Relaxed structures: P63mc AlN(11-20) on I4/mcm Ba3SiO5(110)

2 cells of AlN(11-20) on 1 of Ba3SiO5(110), with [1-10-1] along [1-11]; the film is strained by +4.6% and +3.1% in the plane and −1.7% along its normal. The learned potential PET-MAD placed the film on the substrate, for up to three pairs of terminations. DFT then relaxed up to 6 Å on each side of the interface, with the rest of the substrate held and the rest of the film rigid, and the same atoms of each slab alone.

The interface (48 Al, 24 Ba, 48 N, 40 O and 8 Si atoms), relaxed in r2SCAN+rVV10:
168
Lattice="7.6082 0 0 -0.6962 7.5763 0 0 0 51.84" pbc="T T F"
Ba 1.722 1.895 6.796
O 6.518 4.481 7.213
O 3.862 6.892 7.211
O 3.803 1.718 8.342
O 7.258 2.069 8.336
O 1.365 3.944 8.349
Ba 4.003 4.388 8.349
Ba 6.361 6.976 8.344
O 1.393 7.417 8.336
Si 3.742 0.054 8.381
Si -0.288 3.734 8.385
O 6.668 4.319 9.79
O 3.689 7.037 9.787
Ba 1.728 1.893 10.354
O 3.5 3.836 10.935
O 6.867 7.53 10.933
Ba 5.532 1.896 10.973
Ba 1.38 5.682 10.969
Ba 5.183 5.685 11.685
O 3.077 0.663 12.276
O 0.379 3.125 12.276
Si 3.804 0 13.59
O 5.416 0.307 13.59
Ba 0.471 0.517 13.59
Ba 2.984 3.271 13.59
O 5.648 3.481 13.59
Si -0.348 3.788 13.59
O -0.19 5.422 13.59
O 2.949 5.943 13.59
O 3.077 0.663 14.903
O 0.379 3.125 14.903
Ba 5.184 5.682 15.454
O 0 0 16.154
Ba 5.532 1.894 16.154
O 3.456 3.788 16.154
Ba 1.38 5.682 16.154
Ba 1.728 1.894 16.853
O 6.533 4.451 17.404
O 3.835 6.913 17.404
Si 3.804 0 18.717
O 3.963 1.633 18.717
O 7.101 2.155 18.717
Si -0.348 3.788 18.717
O 1.264 4.096 18.717
Ba 3.927 4.305 18.717
Ba 6.44 7.059 18.717
O 1.496 7.269 18.717
O 6.533 4.451 20.031
O 3.835 6.913 20.031
Ba 1.728 1.894 20.582
O 0.051 0.033 21.317
Ba 5.527 1.901 21.289
O 3.431 3.734 21.301
Ba 1.386 5.674 21.289
Ba 5.186 5.675 21.961
O 0.38 3.113 22.582
O 3.024 0.705 22.665
O 5.484 0.275 23.69
O -0.238 5.485 23.74
O 3.017 5.88 23.68
O 5.584 3.538 23.755
Si 7.194 3.853 23.807
Si 3.188 7.507 23.825
Ba 0.509 0.551 23.913
Ba 2.937 3.195 23.954
O 0.207 3.31 25.204
O 3.366 0.399 25.293
Ba 5.117 5.683 25.781
Ba 5.654 1.89 26.121
Ba 1.392 5.604 26.099
O 3.324 3.966 26.53
O 6.569 7.542 26.586
Al 3.745 3.74 28.265
Al -0.397 7.552 28.268
N 1.535 1.323 28.438
N 4.568 2.044 28.444
N 5.039 5.107 28.409
N 0.414 5.828 28.452
Al 3.23 0.854 28.657
Al 6.726 4.636 28.781
N 6.694 0.158 29.808
Al 1.254 2.497 29.826
N 2.553 3.953 29.797
Al 4.711 6.298 29.828
Al 5.756 1.834 29.866
N 7.084 3.249 29.922
Al 1.621 5.634 29.86
N 2.937 7.054 29.858
Al 3.332 0.603 31.442
N 1.565 1.39 31.406
N 4.632 2.04 31.416
Al 3.69 3.745 31.355
N 5.022 5.175 31.393
N 0.484 5.828 31.413
Al -0.459 7.541 31.354
Al 6.794 4.385 31.481
N 6.718 0.148 32.908
Al 5.772 1.839 32.927
Al 1.274 2.489 32.923
N 7.098 3.258 32.95
N 2.566 3.94 32.908
Al 1.624 5.633 32.926
Al 4.727 6.279 32.919
N 2.947 7.052 32.929
Al 3.342 0.596 34.449
N 1.563 1.378 34.449
N 4.641 2.042 34.449
Al 3.699 3.741 34.449
Al 6.798 4.384 34.449
N 5.019 5.166 34.449
N 0.488 5.83 34.449
Al -0.454 7.53 34.449
N 6.717 0.148 35.974
Al 5.775 1.847 35.974
Al 1.266 2.49 35.974
N 7.095 3.272 35.974
N 2.564 3.936 35.974
Al 1.623 5.636 35.974
Al 4.722 6.278 35.974
N 2.943 7.06 35.974
Al 3.342 0.596 37.499
N 1.563 1.378 37.499
N 4.641 2.042 37.499
Al 3.699 3.741 37.499
Al 6.798 4.384 37.499
N 5.019 5.166 37.499
N 0.488 5.83 37.499
Al -0.454 7.53 37.499
N 6.717 0.148 39.024
Al 5.775 1.847 39.024
Al 1.266 2.49 39.024
N 7.095 3.272 39.024
N 2.564 3.936 39.024
Al 1.623 5.636 39.024
Al 4.722 6.278 39.024
N 2.943 7.06 39.024
Al 3.34 0.596 40.546
N 1.562 1.373 40.547
N 4.635 2.041 40.547
Al 3.698 3.739 40.546
Al 6.796 4.384 40.546
N 5.018 5.161 40.547
N 0.483 5.829 40.547
Al -0.454 7.528 40.546
Al 5.771 1.842 42.049
Al 1.26 2.487 42.049
Al 1.619 5.631 42.049
Al 4.716 6.276 42.049
N 6.721 0.141 42.068
N 7.087 3.277 42.068
N 2.568 3.929 42.068
N 2.935 7.065 42.068
N 1.554 1.36 43.62
N 4.621 2.032 43.62
N 5.01 5.148 43.62
N 0.469 5.82 43.62
Al 3.32 0.59 43.651
Al 3.694 3.72 43.651
Al 6.776 4.378 43.651
Al -0.458 7.508 43.651
Al 5.977 1.786 44.888
Al 1.183 2.689 44.889
Al 1.825 5.574 44.888
Al 4.639 6.477 44.889
N 6.633 0.117 45.045
N 7.071 3.189 45.046
N 2.481 3.905 45.045
N 2.919 6.977 45.046

The strained slab of P63mc AlN(11-20) alone (48 Al and 48 N atoms), relaxed in r2SCAN+rVV10:
96
Lattice="7.6082 0 0 -0.6962 7.5763 0 0 0 30.24" pbc="T T F"
N 1.548 1.299 6.803
N 4.565 2.017 6.803
N 5.004 5.087 6.803
N 0.413 5.805 6.803
Al 3.269 0.793 6.96
Al 3.904 3.684 6.96
Al 6.725 4.581 6.96
Al -0.248 7.473 6.96
N 6.703 0.139 8.237
Al 5.774 1.828 8.202
Al 1.25 2.485 8.202
N 7.091 3.255 8.237
N 2.551 3.927 8.237
Al 1.622 5.616 8.202
Al 4.706 6.273 8.202
N 2.939 7.043 8.237
Al 3.341 0.594 9.8
N 1.561 1.382 9.787
N 4.647 2.037 9.787
Al 3.701 3.737 9.8
Al 6.797 4.382 9.8
N 5.017 5.17 9.787
N 0.495 5.825 9.787
Al -0.452 7.525 9.801
N 6.714 0.148 11.309
Al 5.776 1.846 11.305
Al 1.268 2.488 11.305
N 7.099 3.267 11.309
N 2.562 3.936 11.309
Al 1.624 5.634 11.305
Al 4.724 6.277 11.305
N 2.947 7.055 11.309
Al 3.345 0.595 12.832
N 1.565 1.377 12.832
N 4.643 2.041 12.833
Al 3.701 3.74 12.833
Al 6.801 4.383 12.832
N 5.021 5.165 12.832
N 0.491 5.829 12.833
Al -0.451 7.528 12.833
N 6.719 0.146 14.358
Al 5.777 1.846 14.358
Al 1.269 2.489 14.357
N 7.097 3.271 14.357
N 2.567 3.934 14.358
Al 1.625 5.634 14.358
Al 4.725 6.277 14.357
N 2.945 7.059 14.357
Al 3.345 0.595 15.882
N 1.565 1.377 15.882
N 4.643 2.041 15.883
Al 3.701 3.74 15.883
Al 6.801 4.383 15.882
N 5.021 5.165 15.882
N 0.491 5.829 15.883
Al -0.451 7.528 15.883
N 6.719 0.146 17.408
Al 5.777 1.846 17.408
Al 1.269 2.489 17.407
N 7.097 3.271 17.407
N 2.567 3.934 17.408
Al 1.625 5.634 17.408
Al 4.725 6.277 17.407
N 2.945 7.059 17.407
Al 3.342 0.595 18.929
N 1.565 1.372 18.931
N 4.638 2.039 18.93
Al 3.701 3.738 18.929
Al 6.798 4.383 18.929
N 5.021 5.16 18.931
N 0.485 5.827 18.93
Al -0.452 7.526 18.929
Al 5.774 1.841 20.433
Al 1.263 2.486 20.432
Al 1.622 5.629 20.433
Al 4.719 6.274 20.432
N 6.723 0.14 20.452
N 7.09 3.276 20.451
N 2.571 3.928 20.452
N 2.938 7.064 20.451
Al 3.323 0.589 22.034
N 1.557 1.359 22.004
N 4.624 2.03 22.003
Al 3.697 3.718 22.034
Al 6.779 4.377 22.034
N 5.013 5.147 22.004
N 0.472 5.819 22.003
Al -0.455 7.506 22.034
Al 5.979 1.785 23.271
Al 1.186 2.687 23.273
Al 1.827 5.573 23.271
Al 4.642 6.476 23.273
N 6.636 0.116 23.428
N 7.074 3.188 23.429
N 2.484 3.904 23.428
N 2.921 6.976 23.429

The interface (48 Al, 24 Ba, 48 N, 40 O and 8 Si atoms), relaxed in r2SCAN+rVV10:
168
Lattice="7.6082 0 0 -0.6962 7.5763 0 0 0 53.76" pbc="T T F"
O -0.023 0.604 7.374
Ba 5.591 1.743 7.553
Ba 1.767 1.782 7.981
O 3.814 7.181 8.523
O 6.285 4.064 8.569
Ba 6.555 6.837 9.639
O 1.196 3.895 9.697
Si 7.189 3.6 9.845
Si 3.809 0.111 9.896
O 3.932 1.762 9.949
Ba 3.792 4.44 9.893
O 1.499 7.402 9.946
O 7.095 1.96 9.998
O 3.868 6.948 11.146
O 6.564 4.377 11.154
Ba 1.687 1.885 11.742
Ba 5.557 1.844 12.374
O 3.416 3.888 12.356
O 6.917 7.499 12.442
Ba 1.328 5.705 12.462
Ba 5.184 5.682 13.132
O 3.077 0.663 13.683
O 0.379 3.125 13.683
Si 3.804 0 14.996
O 5.416 0.307 14.996
Ba 0.471 0.517 14.996
Ba 2.984 3.271 14.996
O 5.648 3.481 14.996
Si -0.348 3.788 14.996
O -0.19 5.422 14.996
O 2.949 5.943 14.996
O 3.077 0.663 16.31
O 0.379 3.125 16.31
Ba 5.184 5.682 16.861
O 0 0 17.56
Ba 5.532 1.894 17.56
O 3.456 3.788 17.56
Ba 1.38 5.682 17.56
Ba 1.728 1.894 18.26
O 6.533 4.451 18.811
O 3.835 6.913 18.811
Si 3.804 0 20.124
O 3.963 1.633 20.124
O 7.101 2.155 20.124
Si -0.348 3.788 20.124
O 1.264 4.096 20.124
Ba 3.927 4.305 20.124
Ba 6.44 7.059 20.124
O 1.496 7.269 20.124
O 6.533 4.451 21.438
O 3.835 6.913 21.438
Ba 1.728 1.894 21.988
Ba 5.498 1.912 22.657
O 3.463 3.7 22.726
Ba 1.396 5.625 22.741
O 7.59 0.084 22.757
Ba 5.161 5.656 23.365
O 0.348 3.187 23.875
O 2.982 0.56 23.998
O 5.357 0.213 25.217
Ba 0.372 0.693 25.202
O 5.661 3.603 25.195
Si -0.335 3.873 25.199
O -0.218 5.533 25.199
O 3.008 5.77 25.187
Si 3.06 7.42 25.254
Ba 3.176 3.014 25.534
O 0.473 3.276 26.469
O 2.991 0.329 26.609
Ba 5.211 5.775 27.041
Ba 1.415 5.524 27.446
O 3.524 4.41 28.019
Al 3.73 3.632 29.585
N 6.01 6.106 29.712
N 2.466 2.306 29.79
N 5.493 3.023 29.786
N 1.369 6.829 29.804
Al 3.17 0.688 29.912
Al 6.598 4.383 30.026
Al -0.334 7.369 30.037
N 4.522 0.395 31.188
Al 5.79 1.861 31.179
Al 1.317 2.511 31.19
N 0.381 4.208 31.239
N 3.445 4.862 31.165
Al 1.705 5.634 31.219
Al 4.733 6.278 31.162
N -0.036 1.095 31.263
Al 3.738 3.744 32.707
N 5.889 6.083 32.736
Al 3.377 0.606 32.769
N 2.433 2.299 32.768
N 5.517 2.956 32.766
Al 6.834 4.38 32.8
N 1.362 6.751 32.769
Al -0.42 7.537 32.808
N 4.521 0.398 34.276
N -0.02 1.077 34.298
Al 5.808 1.852 34.28
Al 1.313 2.495 34.283
N 0.372 4.192 34.291
N 3.441 4.851 34.265
Al 1.671 5.637 34.283
Al 4.756 6.271 34.27
Al 3.383 0.598 35.806
N 2.441 2.299 35.806
N 5.518 2.961 35.806
Al 3.739 3.744 35.806
Al 6.839 4.386 35.806
N 5.897 6.087 35.806
N 1.366 6.749 35.806
Al -0.413 7.532 35.806
N 4.517 0.405 37.331
N -0.014 1.067 37.331
Al 5.815 1.85 37.331
Al 1.307 2.492 37.331
N 0.365 4.193 37.331
N 3.442 4.855 37.331
Al 1.663 5.638 37.331
Al 4.763 6.28 37.331
Al 3.383 0.598 38.856
N 2.441 2.299 38.856
N 5.518 2.961 38.856
Al 3.739 3.744 38.856
Al 6.839 4.386 38.856
N 5.897 6.087 38.856
N 1.366 6.749 38.856
Al -0.413 7.532 38.856
N 4.517 0.405 40.381
N -0.014 1.067 40.381
Al 5.815 1.85 40.381
Al 1.307 2.492 40.381
N 0.365 4.193 40.381
N 3.442 4.855 40.381
Al 1.663 5.638 40.381
Al 4.763 6.28 40.381
Al 3.382 0.601 41.903
N 2.446 2.3 41.904
N 5.519 2.967 41.904
Al 3.741 3.744 41.903
Al 6.838 4.389 41.903
N 5.902 6.088 41.904
N 1.366 6.755 41.904
Al -0.411 7.533 41.903
N 4.512 0.412 43.424
N -0.007 1.064 43.425
Al 5.82 1.853 43.406
Al 1.309 2.499 43.406
N 0.36 4.2 43.424
N 3.449 4.852 43.425
Al 1.668 5.641 43.406
Al 4.765 6.287 43.406
Al 3.386 0.621 45.007
N 2.458 2.309 44.977
N 5.526 2.981 44.977
Al 3.76 3.75 45.008
Al 6.842 4.409 45.007
N 5.914 6.097 44.977
N 1.374 6.769 44.977
Al -0.392 7.538 45.008
Al 5.895 1.654 46.245
Al 1.101 2.557 46.246
Al 1.743 5.442 46.245
Al 4.557 6.345 46.246
N 4.598 0.436 46.403
N 0.008 1.153 46.402
N 0.446 4.224 46.403
N 3.464 4.941 46.402
